Relaxed structures from a DFT study of the gas-phase protolysis Al(CH3CH(CH3)O)(CH3)2 + HI → Al(CH3)2I + CH3CH(CH3)OH

They can include metastable forms and fragments. Learned potentials proposed many of the starting structures.

The products' complex (1 Al, 5 C, 14 H, 1 I and 1 O atoms, singlet), relaxed in ωB97X-D3(BJ):
22
pbc="F F F"
Al 1.471 0.689 0.236
C 0.621 1.809 1.592
H -0.002 2.602 1.142
H -0.013 1.234 2.287
H 1.385 2.311 2.21
C 2.446 1.378 -1.311
H 2.667 0.593 -2.055
H 1.901 2.189 -1.826
H 3.421 1.79 -0.999
C -2.352 -0.173 0.115
H -2.212 0.85 0.493
H -2.764 -0.12 -0.905
H -3.082 -0.685 0.761
C -1.037 -0.928 0.129
H -0.621 -0.96 1.148
C -1.105 -2.336 -0.43
H -0.119 -2.822 -0.378
H -1.813 -2.937 0.16
H -1.462 -2.328 -1.475
O -0.058 -0.148 -0.647
I 2.548 -1.394 1.215
H 0.179 -0.612 -1.461
